Relaxed point defects in Mg6Sb2Te3 (Imm2)

Each is one defect in a periodic cell, named by the atoms that it adds and removes. Nearby atoms may have rearranged, and its site needn't be the most stable one. Unless it was free, the lattice is the bulk crystal's, which may come from another functional.

One Te vacancy (Mg30Sb10Te14, charge +2), relaxed in r2SCAN+rVV10:
54
Lattice="0 9.2004 -6.6453 11.4642 2.3001 -3.3227 0 -4.6002 -13.2906" pbc="T T T"
Mg 0.049 4.596 -19.81
Sb 2.383 4.579 -18.346
Te 11.41 4.597 -18.181
Mg 9 -0.101 -16.657
Mg 4.512 -0.008 -16.728
Mg 0.062 4.614 -16.725
Mg 3.965 4.583 -16.139
Mg 9.23 4.612 -16.144
Te 4.603 -2.301 -15.106
Sb 9.225 -2.362 -14.972
Te 4.655 2.213 -15.004
Sb 9.098 2.157 -15.001
Te 4.684 6.956 -15.039
Te 0.063 -2.325 -14.917
Sb 9.185 7.04 -14.944
Mg 6.893 -1.592 -13.833
Mg 11.404 2.303 -13.395
Mg 6.88 2.394 -13.283
Mg 6.901 6.887 -13.33
Mg 2.621 -2.263 -13.16
Mg 2.534 2.245 -13.174
Mg 0.015 4.685 -13.168
Mg 2.61 6.976 -13.168
Mg 0.008 -0.084 -13.144
Te 6.826 9.179 -11.76
Te 6.787 0.078 -11.698
Sb 2.336 4.607 -11.736
Te 6.848 4.648 -11.7
Sb 2.261 -0.009 -11.599
Mg 0.08 4.625 -10.094
Mg 4.554 4.58 -10.084
Mg 4.623 9.195 -10.083
Mg 4.54 0.043 -10.016
Mg 8.945 0.076 -9.957
Mg 8.975 4.642 -9.912
Mg 11.456 6.872 -9.851
Mg 8.886 9.197 -9.939
Te 4.565 6.889 -8.479
Te 4.649 2.329 -8.423
Sb 9.165 2.343 -8.356
Te 0.031 -2.281 -8.28
Te 0.017 2.31 -8.298
Sb 9.179 6.966 -8.312
Te 0.005 6.9 -8.241
Mg 6.847 6.187 -7.187
Mg 11.45 2.258 -6.766
Mg 6.882 2.219 -6.745
Mg 11.461 6.901 -6.731
Mg 2.584 2.302 -6.572
Mg 2.567 6.846 -6.559
Mg 0.03 0.034 -6.502
Te 6.8 4.49 -5.062
Sb 2.303 0.04 -4.975
Sb 2.261 4.588 -5.011

One Sb vacancy (Mg30Sb9Te15, charge +3), relaxed in r2SCAN+rVV10:
54
Lattice="0 9.2004 -6.6453 11.4642 2.3001 -3.3227 0 -4.6002 -13.2906" pbc="T T T"
Mg 10.533 6.912 -19.606
Te 6.83 4.596 -18.394
Mg 4.669 0.014 -16.779
Mg 8.983 4.628 -16.581
Mg 8.766 0.142 -16.492
Mg 11.404 2.338 -16.424
Mg 5.198 4.553 -16.191
Te 4.75 -2.345 -15.227
Sb 8.912 -2.3 -15.098
Te 4.588 2.188 -14.989
Te 4.641 6.937 -15.034
Sb 9.182 6.892 -15.016
Te 0.04 -2.304 -14.895
Te 0.081 2.349 -14.892
Sb 9.122 2.379 -14.943
Mg 2.605 -1.781 -13.748
Mg 11.419 2.262 -13.375
Mg 11.409 6.815 -13.372
Mg 6.92 6.921 -13.377
Mg 6.706 -2.259 -13.257
Mg 6.856 2.252 -13.315
Mg 0.101 4.65 -13.062
Mg 2.65 6.857 -13.113
Mg 2.629 2.301 -12.994
Te 6.882 4.597 -11.821
Te 6.896 9.211 -11.818
Te 6.853 -0.001 -11.691
Sb 2.29 -0.139 -11.62
Sb 2.329 4.613 -11.491
Mg 4.636 9.17 -10.219
Mg 4.74 4.579 -10.072
Mg 4.617 0.036 -10.008
Mg 8.909 4.546 -9.936
Mg 8.928 0.021 -9.83
Mg 11.427 6.823 -9.795
Mg 8.787 9.056 -9.839
Te 4.822 6.949 -8.543
Te 4.645 2.328 -8.422
Te 0.086 -2.354 -8.285
Te 0.033 2.28 -8.257
Sb 9.201 2.312 -8.32
Sb 9.16 6.813 -8.3
Te 0.06 6.939 -8.221
Mg 2.645 6.373 -7.106
Mg 6.893 2.291 -6.778
Mg 11.438 7.026 -6.763
Mg 6.902 6.89 -6.692
Mg 2.594 2.344 -6.555
Mg -0.001 -0.026 -6.529
Te 6.857 4.592 -5.166
Sb 2.321 0.024 -5.061
Sb 2.306 4.705 -4.991
Mg 0.058 -0.011 -3.485
Mg 11.076 2.317 -3.35

One Sb vacancy (Mg30Sb9Te15, charge -3), relaxed in r2SCAN+rVV10:
54
Lattice="0 9.2004 -6.6453 11.4642 2.3001 -3.3227 0 -4.6002 -13.2906" pbc="T T T"
Mg 0.212 4.581 -19.855
Te 6.886 4.588 -18.361
Mg 1.045 4.282 -16.969
Mg 4.266 4.601 -16.913
Mg 4.509 0.018 -16.622
Mg 8.957 4.455 -16.558
Mg 8.813 -0.114 -16.463
Sb 9.135 6.862 -15.143
Te 4.64 -2.289 -15.015
Te 4.641 2.321 -15.036
Te 4.632 6.849 -15.035
Sb 9.178 2.242 -14.894
Sb 9.411 -2.284 -14.84
Te 0.032 2.049 -14.779
Mg 11.392 6.935 -13.524
Mg 7.006 -2.339 -13.431
Mg 0.006 4.533 -13.378
Mg 6.909 6.921 -13.416
Mg 6.861 2.27 -13.338
Mg 0.006 -0.302 -13.156
Mg 2.563 2.021 -13.178
Mg 2.523 6.922 -13.202
Mg 2.98 -3.134 -12.741
Te 6.778 4.632 -11.756
Te 6.729 9.225 -11.768
Te 11.115 9.192 -11.812
Sb 2.345 -0.432 -11.688
Te 6.761 -0.03 -11.726
Sb 2.27 4.485 -11.741
Mg 0.078 -0.015 -10.068
Mg 4.536 -0.054 -9.981
Mg 8.915 0.036 -9.96
Mg 4.514 4.691 -10.033
Mg 4.55 9.224 -9.966
Mg 11.437 2.352 -9.853
Mg 8.897 4.664 -9.937
Mg 8.834 9.389 -9.901
Te 4.576 2.343 -8.434
Sb 9.09 2.341 -8.387
Sb 9.106 6.988 -8.443
Te 0.008 2.384 -8.262
Te 4.521 6.941 -8.331
Te 0.002 -2.206 -8.22
Mg 11.428 2.328 -6.775
Mg 11.388 6.888 -6.799
Mg 6.832 2.347 -6.717
Mg 6.863 6.947 -6.739
Mg 0.004 4.892 -6.586
Mg 2.544 2.55 -6.488
Mg 2.794 7.767 -6.023
Te 6.727 4.627 -5.079
Te 11.1 4.592 -5.098
Sb 2.301 0.122 -5.028
Sb 2.274 5.003 -5.025

One Sb vacancy (Mg30Sb9Te15, charge -1), relaxed in r2SCAN+rVV10:
54
Lattice="0 9.2004 -6.6453 11.4642 2.3001 -3.3227 0 -4.6002 -13.2906" pbc="T T T"
Sb 9.614 6.906 -21.385
Te 6.509 4.583 -18.313
Te 11.41 4.508 -18.187
Mg 1.093 4.59 -16.981
Mg 4.535 -0.017 -16.649
Mg 8.746 4.535 -16.583
Mg 11.433 6.858 -16.598
Mg 11.427 2.224 -16.504
Mg 4.07 4.596 -16.503
Mg 8.941 -0.1 -16.421
Sb 9.115 6.858 -15.074
Te 4.74 -2.343 -15.027
Te 4.624 2.23 -14.985
Sb 9.129 2.29 -14.959
Te 4.668 6.937 -14.965
Mg 11.415 6.851 -13.495
Mg 2.546 -2.824 -13.274
Mg 7.053 -2.367 -13.327
Mg 6.864 2.281 -13.317
Mg 6.931 6.938 -13.324
Mg 2.525 2.065 -13.166
Mg 2.545 6.926 -13.171
Sb 2.296 -0.405 -11.704
Te 6.8 -0.034 -11.733
Sb 2.279 4.494 -11.726
Te 6.784 4.616 -11.729
Te 11.346 9.163 -11.728
Te 6.89 9.258 -11.714
Te 11.461 4.625 -11.589
Mg 0.005 -0.075 -10.094
Mg 4.542 -0.04 -10.019
Mg 4.522 4.627 -10.036
Mg 4.642 9.203 -10.046
Mg 8.908 0.014 -9.915
Mg 8.88 4.633 -9.9
Mg 11.429 6.993 -9.881
Mg 8.967 9.342 -9.822
Te 4.614 2.316 -8.423
Sb 9.144 2.322 -8.366
Te 4.619 6.927 -8.395
Sb 9.103 6.954 -8.36
Te 0.017 -2.262 -8.232
Mg 11.458 2.335 -6.796
Mg 11.437 6.993 -6.806
Mg 6.875 2.332 -6.72
Mg 6.847 6.9 -6.646
Mg 2.491 7.421 -6.613
Mg 0.015 0.008 -6.531
Mg 2.561 2.495 -6.522
Te 11.336 4.653 -5.072
Sb 2.299 4.966 -5.075
Sb 2.333 0.116 -5.006
Te 6.83 4.57 -5.012
Mg 0.116 0.022 -0.048

One Sb vacancy (Mg30Sb9Te15, charge +2, atomic moments summing to 0.2 μB), relaxed in r2SCAN+rVV10:
54
Lattice="0 9.2004 -6.6453 11.4642 2.3001 -3.3227 0 -4.6002 -13.2906" pbc="T T T"
Mg 0.08 4.605 -19.681
Mg 10.615 6.927 -19.645
Te 6.84 4.6 -18.425
Te 11.419 0.018 -18.256
Mg 4.602 -0.022 -16.736
Mg 8.863 0.099 -16.588
Mg 8.978 4.608 -16.59
Mg 11.437 2.313 -16.474
Mg 5.165 4.574 -16.252
Te 4.664 -2.35 -15.15
Sb 9.042 -2.295 -15.164
Te 4.631 2.206 -15.011
Sb 9.143 2.34 -14.98
Te 4.632 6.941 -15.029
Sb 9.176 6.881 -15.017
Te 0.085 2.342 -14.918
Mg 2.486 -2.233 -13.519
Mg 6.811 -2.27 -13.365
Mg 11.448 2.273 -13.406
Mg 6.916 6.91 -13.367
Mg 11.44 6.859 -13.383
Mg 6.89 2.269 -13.319
Mg 2.629 2.245 -13.068
Mg 0.084 4.617 -13.085
Mg 2.632 6.882 -13.091
Te 6.835 4.602 -11.781
Te 6.864 9.206 -11.808
Sb 2.302 -0.197 -11.664
Te 6.861 -0.022 -11.731
Sb 2.338 4.566 -11.558
Te 11.416 9.214 -11.597
Mg 4.632 9.181 -10.159
Mg 4.615 0.017 -10.05
Mg 4.668 4.594 -10.019
Mg 8.919 0.012 -9.85
Mg 8.898 4.578 -9.925
Mg 8.871 9.105 -9.923
Mg 11.459 2.306 -9.837
Mg 11.432 6.867 -9.837
Te 4.708 6.951 -8.475
Te 4.642 2.298 -8.429
Te 0.08 -2.332 -8.262
Te 0.021 2.285 -8.271
Sb 9.173 2.313 -8.341
Sb 9.152 6.862 -8.326
Mg 2.502 6.807 -6.899
Mg 6.884 2.295 -6.762
Mg 11.457 6.958 -6.779
Mg 6.876 6.866 -6.714
Mg 2.585 2.39 -6.563
Te 6.805 4.583 -5.139
Sb 2.3 0.065 -5.025
Sb 2.302 4.788 -5.035
Mg 0.002 0.007 -3.447

One Sb vacancy (Mg30Sb9Te15, charge -2, atomic moments summing to 0.3 μB), relaxed in r2SCAN+rVV10:
54
Lattice="0 9.2004 -6.6453 11.4642 2.3001 -3.3227 0 -4.6002 -13.2906" pbc="T T T"
Sb 9.546 6.897 -21.456
Te 6.708 4.584 -18.338
Mg 0.996 4.342 -17.042
Mg 4.141 4.589 -16.745
Mg 4.509 -0.011 -16.609
Mg 8.87 4.496 -16.584
Mg 11.441 6.851 -16.621
Mg 8.879 -0.113 -16.446
Sb 9.113 6.856 -15.106
Te 4.712 -2.316 -14.99
Te 4.636 2.291 -15.014
Te 4.635 6.881 -15.019
Sb 9.177 2.267 -14.94
Te 0.016 2.145 -14.824
Mg 11.397 6.897 -13.504
Mg 7.076 -2.354 -13.388
Mg 6.9 6.933 -13.374
Mg 6.879 2.29 -13.337
Mg 0.015 -0.224 -13.191
Mg 2.559 2.044 -13.163
Mg 2.534 6.928 -13.184
Mg 2.885 -3.073 -12.846
Te 11.159 9.186 -11.803
Sb 2.335 -0.428 -11.698
Te 6.788 -0.029 -11.743
Sb 2.275 4.492 -11.726
Te 6.766 4.635 -11.742
Te 6.765 9.245 -11.742
Mg 0.058 -0.04 -10.086
Mg 4.554 -0.039 -10.002
Mg 4.511 4.674 -10.013
Mg 4.57 9.218 -9.974
Mg 8.913 0.015 -9.95
Mg 11.454 2.32 -9.865
Mg 8.891 4.661 -9.933
Mg 11.457 7.145 -9.903
Mg 8.883 9.371 -9.896
Te 4.588 2.335 -8.426
Sb 9.103 2.332 -8.406
Sb 9.097 6.985 -8.422
Te 0.003 2.361 -8.261
Te 4.545 6.942 -8.323
Te 0.016 -2.257 -8.239
Mg 11.421 2.335 -6.806
Mg 11.392 6.937 -6.808
Mg 6.85 2.341 -6.721
Mg 6.864 6.911 -6.694
Mg 0.21 9.206 -6.709
Mg 2.544 2.533 -6.502
Mg 2.737 7.684 -6.151
Te 11.126 4.623 -5.116
Sb 2.307 0.126 -5.017
Te 6.759 4.59 -5.031
Sb 2.28 4.994 -5.032

One interstitial Te atom (Mg30Sb10Te16, charge -2), relaxed in r2SCAN+rVV10:
56
Lattice="0 9.2004 -6.6453 11.4642 2.3001 -3.3227 0 -4.6002 -13.2906" pbc="T T T"
Te 6.726 4.558 -18.475
Sb 2.309 4.591 -18.38
Te 11.426 4.597 -18.294
Te 11.384 0.026 -18.231
Mg 4.466 -0.041 -16.739
Mg 0.068 4.686 -16.733
Mg 4.543 4.667 -16.699
Mg 8.818 4.711 -16.648
Mg 11.266 7.024 -16.628
Mg 11.43 -2.261 -16.498
Mg 11.393 2.322 -16.463
Mg 8.857 0.031 -16.444
Sb 8.777 7.262 -15.541
Te 4.466 2.311 -15.179
Te 4.648 -2.35 -15.107
Sb 9.035 2.423 -15.021
Te 4.694 6.872 -14.988
Sb 9.176 -2.281 -14.91
Mg 10.903 7.336 -13.66
Mg 6.653 2.41 -13.451
Mg 6.846 -2.284 -13.364
Mg 11.32 2.849 -13.392
Mg 2.534 -2.28 -13.28
Mg 7.12 6.668 -13.253
Mg 2.453 2.325 -13.211
Mg 2.632 6.748 -13.124
Te 9.552 5.393 -12.331
Te 6.629 0.098 -11.922
Sb 2.255 -0.007 -11.693
Te 6.971 9.098 -11.714
Sb 1.936 4.539 -11.573
Te 6.089 4.475 -11.647
Te 11.445 9.259 -11.542
Mg 8.93 0.345 -10.355
Mg 11.289 6.215 -10.14
Mg 4.546 -0.018 -9.975
Mg 8.319 4.671 -9.908
Mg 4.8 9.02 -9.902
Mg 4.085 4.371 -9.764
Mg 9.003 9.173 -9.816
Sb 9.4 2.454 -8.556
Te 0.122 -2.198 -8.382
Te 5.094 2.183 -8.284
Te 4.641 6.722 -8.294
Sb 9.141 6.861 -8.321
Te 1.326 1.977 -8.232
Mg 7.336 2.189 -6.673
Mg 6.914 6.76 -6.653
Mg 0.399 0.094 -6.532
Mg 2.487 6.806 -6.534
Mg 3.209 2.023 -6.201
Sb 2.236 4.443 -5.108
Te 6.835 4.466 -5.035
Sb 2.505 -0.252 -4.756
Mg 0 4.598 -3.529
Mg 0.089 -0.011 -3.428

One interstitial Te atom (Mg30Sb10Te16, charge -1, atomic moments summing to 0.5 μB), loosely relaxed in r2SCAN+rVV10:
56
Lattice="0 9.2004 -6.6453 11.4642 2.3001 -3.3227 0 -4.6002 -13.2906" pbc="T T T"
Te 6.731 4.565 -18.458
Sb 2.299 4.595 -18.369
Te 11.422 4.59 -18.282
Te 11.376 0.037 -18.243
Mg 4.486 -0.017 -16.731
Mg 0.043 4.636 -16.738
Mg 4.538 4.653 -16.699
Mg 8.812 4.649 -16.632
Mg 11.293 6.909 -16.575
Mg 11.42 -2.222 -16.481
Mg 8.833 0.034 -16.463
Mg 11.409 2.319 -16.48
Sb 8.809 7.172 -15.431
Te 4.657 -2.34 -15.136
Te 4.486 2.312 -15.15
Sb 9.082 2.388 -14.989
Te 4.636 6.889 -15.015
Sb 9.154 -2.266 -14.918
Mg 10.997 7.417 -13.63
Mg 6.7 2.363 -13.458
Mg 6.835 -2.29 -13.365
Mg 11.431 2.444 -13.408
Mg 2.553 -2.322 -13.32
Mg 6.979 6.765 -13.311
Mg 2.47 2.31 -13.198
Mg 2.598 6.765 -13.141
Te 9.82 5.341 -12.289
Te 6.643 0.077 -11.884
Sb 2.296 -0.06 -11.743
Te 6.267 4.523 -11.711
Te 6.956 9.127 -11.739
Sb 1.999 4.545 -11.567
Te 11.445 9.298 -11.531
Mg 8.872 0.282 -10.247
Mg 11.366 6.374 -10.067
Mg 4.531 -0.012 -9.994
Mg 4.208 4.468 -9.85
Mg 8.433 4.698 -9.898
Mg 4.775 9.057 -9.947
Mg 8.984 9.205 -9.828
Sb 9.332 2.436 -8.52
Te 0.057 -2.289 -8.317
Te 1.196 1.904 -8.307
Te 4.941 2.221 -8.304
Te 4.659 6.775 -8.329
Sb 9.147 6.897 -8.326
Mg 11.447 6.904 -6.83
Mg 7.213 2.225 -6.698
Mg 6.915 6.792 -6.67
Mg 2.504 6.857 -6.576
Mg 0.305 0.041 -6.52
Mg 3.082 2.096 -6.169
Sb 2.23 4.523 -5.093
Te 6.811 4.5 -5.061
Sb 2.45 -0.223 -4.784
Mg 0.05 0.03 -3.416

One interstitial Sb atom (Mg30Sb11Te15, charge +1), relaxed in r2SCAN+rVV10:
56
Lattice="0 9.2004 -6.6453 11.4642 2.3001 -3.3227 0 -4.6002 -13.2906" pbc="T T T"
Mg 0.18 4.552 -19.597
Mg 9.096 4.649 -19.342
Te 6.324 4.54 -19.072
Sb 2.53 4.582 -18.162
Te 11.394 -0.054 -18.026
Mg 4.544 0.122 -16.702
Mg 0.308 4.778 -16.566
Mg 5.178 4.675 -16.475
Mg 8.885 0.051 -16.435
Mg 11.051 6.301 -16.353
Sb 8.318 4.883 -16.193
Te 4.446 -2.158 -15.13
Te 0.442 2.169 -15.138
Te 4.803 2.316 -15.005
Sb 9.168 2.426 -14.9
Te 4.551 6.923 -14.934
Sb 9.286 -2.253 -14.702
Sb 9.05 7.149 -14.529
Mg 6.691 -2.126 -13.535
Mg 2.746 2.222 -13.166
Mg 6.915 2.3 -13.187
Mg 2.368 6.855 -13.175
Mg 2.595 -2.31 -13.058
Mg 0.03 0.139 -13.126
Mg 6.65 6.969 -13.094
Sb 2.086 4.494 -11.768
Te 6.804 -0.058 -11.664
Sb 2.287 0 -11.552
Te 6.72 4.596 -11.602
Te 11.309 0.026 -11.459
Te 11.319 4.63 -11.461
Te 11.388 9.25 -11.465
Te 6.753 9.272 -11.502
Mg 4.343 4.424 -10.105
Mg 0.022 0.041 -9.952
Mg 4.579 -0.034 -9.95
Mg 0.059 4.627 -9.942
Mg 4.467 9.224 -9.905
Mg 8.846 0.024 -9.779
Mg 11.447 6.956 -9.764
Mg 8.903 9.296 -9.765
Mg 11.376 2.314 -9.711
Mg 8.778 4.64 -9.731
Te 4.427 6.745 -8.565
Te 4.611 2.25 -8.365
Sb 9.074 2.335 -8.201
Sb 9.188 6.99 -8.12
Mg 6.653 6.629 -6.926
Mg 2.512 2.187 -6.562
Mg 6.786 2.271 -6.593
Mg 11.403 2.325 -6.648
Mg 2.593 6.9 -6.486
Sb 2.334 4.512 -5.078
Te 6.829 4.595 -5.017
Sb 2.224 -0.057 -4.932
Mg 0.161 4.32 -3.383

One interstitial Sb atom (Mg30Sb11Te15, charge +3), loosely relaxed in r2SCAN+rVV10:
56
Lattice="0 9.2004 -6.6453 11.4642 2.3001 -3.3227 0 -4.6002 -13.2906" pbc="T T T"
Mg 11.374 6.621 -20.036
Te 6.733 4.564 -18.436
Te 11.45 0.108 -18.21
Sb 2.189 4.94 -18.204
Mg 4.589 0.05 -16.727
Mg 4.573 4.646 -16.653
Mg 8.827 0.072 -16.611
Mg 8.741 4.418 -16.589
Mg 11.39 -2.177 -16.478
Mg 11.39 6.732 -16.533
Te 4.656 -2.262 -15.14
Te 4.702 2.335 -15.066
Te 4.675 6.86 -14.963
Sb 9.124 -2.159 -14.926
Te 0.011 2.215 -14.907
Sb 9.104 6.698 -14.911
Sb 9.32 2.228 -14.779
Sb 11.401 4.588 -14.199
Mg 11.058 8.647 -14.126
Mg 6.8 -2.305 -13.343
Mg 2.628 -2.105 -13.326
Mg 6.859 2.274 -13.266
Mg 0.012 0.054 -13.201
Mg 2.68 2.429 -13.204
Mg 2.547 6.792 -13.224
Mg 6.839 6.84 -13.157
Te 6.638 -0.053 -11.7
Te 6.852 9.201 -11.693
Te 6.752 4.515 -11.611
Te 11.392 -0.204 -11.488
Sb 2.247 0.155 -11.529
Sb 2.033 4.633 -11.402
Te 11.446 4.589 -11.39
Mg 0.238 -1.819 -10.842
Mg 8.769 -0.172 -9.985
Mg 4.599 9.191 -10.04
Mg 4.511 4.615 -9.906
Mg 11.46 7.018 -9.939
Mg 4.549 -0.001 -9.833
Mg 8.865 4.454 -9.788
Mg 8.877 9.26 -9.815
Sb 9.142 6.855 -8.387
Te 4.558 6.958 -8.383
Te 4.659 2.322 -8.334
Sb 9.29 1.988 -8.248
Te 0.023 7.103 -8.162
Mg 11.433 6.866 -6.851
Mg 6.845 6.893 -6.793
Mg 6.913 2.259 -6.674
Mg 0.04 -0.102 -6.623
Mg 2.633 2.357 -6.454
Mg 2.547 7.1 -6.493
Te 6.812 4.617 -5.157
Sb 2.317 -0.074 -5.051
Sb 2.285 4.738 -5.019
Mg 0.127 0.252 -3.42

One interstitial Sb atom (Mg30Sb11Te15, charge -1), loosely relaxed in r2SCAN+rVV10:
56
Lattice="0 9.2004 -6.6453 11.4642 2.3001 -3.3227 0 -4.6002 -13.2906" pbc="T T T"
Te 7.021 4.529 -18.359
Sb 2.47 4.433 -18.055
Mg 0.085 4.562 -16.684
Mg 4.816 4.429 -16.608
Mg 4.319 -0.144 -16.49
Mg 8.524 0.095 -16.373
Mg 9.033 4.602 -16.43
Sb 9.372 -2.232 -15.113
Te 4.802 6.807 -15.12
Te 4.862 -2.415 -14.88
Te 4.736 2.164 -14.947
Sb 9.213 2.328 -14.879
Sb 9.226 6.916 -14.862
Te 0.049 2.352 -14.798
Mg 2.652 6.809 -13.385
Mg 7.211 -2.361 -13.313
Mg 6.923 6.887 -13.284
Mg 0.354 -4.395 -13.224
Mg 0.043 -0.423 -13.244
Mg 6.969 2.213 -13.245
Mg 2.583 2.27 -13.189
Mg 0.017 4.646 -13.107
Mg 2.927 -2.382 -12.747
Te 6.755 9.275 -11.822
Sb 2.372 4.602 -11.695
Te 6.829 4.554 -11.705
Te 6.911 -0.085 -11.644
Sb 2.312 0.036 -11.559
Te 11.447 -0.006 -11.558
Mg 8.951 9.389 -10.153
Mg 0.024 0.001 -10.034
Mg 4.622 -0.026 -9.988
Mg 0.12 4.596 -10.039
Mg 4.597 4.615 -10.014
Mg 4.614 9.169 -9.984
Mg 8.916 4.58 -9.865
Mg 11.358 6.865 -9.837
Mg 8.929 0.045 -9.726
Sb 8.885 7.093 -8.65
Te 4.647 2.32 -8.417
Te 4.592 6.878 -8.364
Te 0.046 2.279 -8.229
Sb 9.296 2.354 -8.194
Te 0.098 6.839 -8.238
Mg 11.049 7.286 -6.862
Mg 6.875 2.389 -6.725
Mg 6.867 6.847 -6.705
Mg 0.073 -0.015 -6.464
Mg 2.583 2.339 -6.5
Mg 2.571 6.807 -6.453
Te 10.102 5.149 -5.379
Sb 2.495 -0.12 -5.191
Te 6.449 4.594 -5.018
Sb 2.083 4.578 -4.87
Mg 0.305 -0.072 -3.397
Sb 1.326 2.047 -1.839

One interstitial Sb atom (Mg30Sb11Te15, charge -3), loosely relaxed in r2SCAN+rVV10:
56
Lattice="0 9.2004 -6.6453 11.4642 2.3001 -3.3227 0 -4.6002 -13.2906" pbc="T T T"
Te 6.731 4.413 -18.619
Sb 2.338 4.637 -18.357
Te 11.405 4.639 -18.188
Mg 4.649 -0.031 -16.735
Mg 8.763 4.458 -16.715
Mg 0.074 4.572 -16.693
Mg 4.603 4.657 -16.747
Mg 8.869 -0.092 -16.585
Mg 11.42 2.424 -16.432
Mg 11.288 6.729 -15.881
Sb 8.491 6.992 -15.756
Te 4.629 2.307 -15.19
Te 4.682 -2.332 -15.096
Sb 9.038 2.195 -15.066
Te 4.693 6.899 -15.054
Sb 9.209 -2.337 -14.945
Te 0.004 -2.086 -14.886
Sb 9.998 5.893 -13.501
Mg 6.912 -2.345 -13.378
Mg 11.335 2.206 -13.369
Mg 6.789 2.392 -13.434
Mg 2.558 2.26 -13.319
Mg 7.138 6.757 -13.292
Mg 2.614 7.001 -13.281
Mg 0.022 -4.424 -13.195
Mg 2.581 -2.211 -13.232
Te 6.684 0.051 -11.91
Sb 2.514 4.636 -11.941
Te 6.87 9.097 -11.714
Sb 2.264 0.046 -11.632
Te 6.687 4.501 -11.637
Te 11.447 9.561 -11.601
Mg 8.908 0.225 -10.217
Mg 9.073 4.536 -10.162
Mg 4.573 -0.034 -10.029
Mg 4.656 9.08 -9.979
Mg 9.059 9.217 -9.967
Mg 4.435 4.468 -9.949
Mg 1.038 4.714 -9.556
Sb 9.296 6.839 -8.55
Sb 9.123 2.334 -8.397
Te 4.639 6.785 -8.399
Te 0.062 -2.416 -8.26
Te 4.622 2.19 -8.336
Te 0.252 1.779 -8.031
Mg 7.001 6.719 -6.932
Mg 0.202 4.5 -6.849
Mg 11.461 7.044 -6.821
Mg 6.917 2.118 -6.749
Mg 11.365 2.538 -6.688
Mg 2.447 6.88 -6.652
Mg 2.603 2.266 -6.374
Mg 0.06 -0.326 -6.344
Te 6.861 4.475 -5.204
Sb 2.335 4.662 -4.934
Sb 2.334 -0.043 -4.827

One interstitial Sb atom (Mg30Sb11Te15, charge +2, atomic moments summing to 0.4 μB), loosely relaxed in r2SCAN+rVV10:
56
Lattice="0 9.2004 -6.6453 11.4642 2.3001 -3.3227 0 -4.6002 -13.2906" pbc="T T T"
Mg 11.351 6.704 -20.067
Te 6.722 4.574 -18.429
Te 11.451 0.126 -18.21
Sb 2.19 4.972 -18.224
Mg 4.593 0.055 -16.715
Mg 8.832 0.094 -16.631
Mg 8.801 4.428 -16.641
Mg 4.56 4.659 -16.646
Mg 11.387 6.672 -16.564
Mg 11.383 -2.165 -16.489
Te 4.662 -2.269 -15.141
Te 0.015 2.237 -15.058
Te 4.715 2.351 -15.057
Sb 9.094 -2.154 -14.967
Te 4.682 6.871 -14.95
Sb 9.077 6.699 -14.948
Sb 9.302 2.225 -14.822
Sb 11.405 4.605 -14.406
Mg 11.047 8.607 -14.114
Mg 6.804 -2.297 -13.34
Mg 2.614 -2.073 -13.35
Mg 6.88 2.302 -13.257
Mg 0.019 0.164 -13.224
Mg 2.636 2.453 -13.246
Mg 2.537 6.786 -13.221
Mg 6.858 6.804 -13.142
Te 6.647 -0.037 -11.699
Te 6.854 9.173 -11.677
Sb 2.282 0.171 -11.574
Te 6.777 4.504 -11.553
Te 11.394 -0.194 -11.483
Sb 2.042 4.642 -11.419
Te 11.452 4.545 -11.274
Mg 0.253 -1.717 -10.83
Mg 8.785 -0.178 -9.988
Mg 4.609 9.166 -10.018
Mg 4.498 4.591 -9.887
Mg 11.459 6.94 -9.911
Mg 4.547 0.01 -9.834
Mg 8.962 4.436 -9.759
Mg 8.891 9.238 -9.804
Te 4.552 6.94 -8.359
Sb 9.124 6.852 -8.358
Te 4.621 2.307 -8.293
Sb 9.283 1.947 -8.196
Te 0.022 7.073 -8.133
Mg 11.438 6.867 -6.866
Mg 6.84 6.895 -6.774
Mg 6.893 2.233 -6.663
Mg 0.044 -0.085 -6.552
Mg 2.53 7.096 -6.469
Mg 2.53 2.322 -6.438
Te 6.804 4.605 -5.162
Sb 2.335 -0.11 -4.997
Sb 2.306 4.732 -5.006
Mg 0.132 0.222 -3.384

One interstitial Sb atom (Mg30Sb11Te15, charge -2, atomic moments summing to 0.3 μB), loosely relaxed in r2SCAN+rVV10:
56
Lattice="0 9.2004 -6.6453 11.4642 2.3001 -3.3227 0 -4.6002 -13.2906" pbc="T T T"
Te 6.719 4.434 -18.637
Sb 2.339 4.682 -18.281
Te 11.457 0.139 -18.227
Te 11.426 4.606 -18.2
Mg 4.604 -0.037 -16.781
Mg 8.763 4.454 -16.755
Mg 0.051 4.593 -16.654
Mg 4.638 4.659 -16.723
Mg 8.863 -0.067 -16.551
Mg 11.429 2.367 -16.45
Mg 11.281 6.675 -15.914
Sb 8.503 6.987 -15.76
Te 4.616 2.288 -15.209
Te 4.665 -2.323 -15.118
Sb 9.065 2.24 -15.057
Te 4.698 6.904 -15.044
Sb 9.209 -2.33 -14.94
Mg 6.78 2.354 -13.462
Sb 9.958 5.917 -13.482
Mg 6.893 -2.325 -13.395
Mg 11.367 2.291 -13.379
Mg 2.568 2.234 -13.323
Mg 7.094 6.775 -13.305
Mg 2.6 6.978 -13.298
Mg 2.592 -2.229 -13.238
Mg 0.045 -4.438 -13.134
Te 6.704 0.051 -11.899
Sb 2.516 4.615 -11.942
Te 6.707 4.483 -11.675
Te 6.877 9.114 -11.728
Sb 2.274 0.031 -11.646
Mg 8.92 0.234 -10.191
Mg 9.062 4.544 -10.153
Mg 4.584 -0.037 -10.036
Mg 4.493 4.451 -9.989
Mg 4.683 9.077 -9.972
Mg 9.019 9.215 -9.94
Mg 0.952 4.781 -9.671
Sb 9.236 6.837 -8.522
Sb 9.16 2.346 -8.384
Te 4.605 6.762 -8.409
Te 0.05 -2.343 -8.271
Te 4.627 2.196 -8.341
Te 0.035 7.193 -8.209
Te 0.327 1.888 -8.035
Mg 6.943 6.712 -6.904
Mg 6.925 2.147 -6.755
Mg 0.084 4.51 -6.81
Mg 11.44 6.994 -6.835
Mg 11.411 2.454 -6.692
Mg 2.52 6.962 -6.55
Mg 0.092 -0.247 -6.364
Mg 2.654 2.201 -6.338
Te 6.855 4.48 -5.18
Sb 2.289 4.639 -5.016
Sb 2.354 -0.101 -4.814
